Relaxed crystal structures

MgPt(BO3)2 (R-3), relaxed in r2SCAN:
{"group": "R-3", "cell": {"a": 4.661, "c": 14.709}, "sites": [["Mg", "3a", 0, 0, 0], ["Pt", "3b", 0, 0, 0.5], ["B", "6c", 0, 0, 0.2441], ["O", "18f", 0.0046, 0.2971, 0.2469]]}

CaTh(BO3)2 (R-3), relaxed in r2SCAN:
{"group": "R-3", "cell": {"a": 5.067, "c": 17.22}, "sites": [["Ca", "3a", 0, 0, 0], ["Th", "3b", 0, 0, 0.5], ["B", "6c", 0, 0, 0.25], ["O", "18f", 0.001, 0.2725, 0.2488]]}

ScAl(BO3)2 (P2/c), relaxed in r2SCAN:
{"group": "P2/c", "cell": {"a": 5.528, "b": 4.61, "c": 7.266, "beta": 104.3}, "sites": [["Sc", "2a", 0, 0, 0], ["Al", "2b", 0.5, 0.5, 0], ["B", "2f", 0.5, -0.0117, 0.25], ["B", "2e", 0, 0.4963, 0.25], ["O", "2f", 0.5, 0.2887, 0.25], ["O", "2e", 0, 0.2008, 0.25], ["O", "4g", 0.6329, 0.8329, 0.4051], ["O", "4g", 0.1656, 0.3602, 0.8936]]}
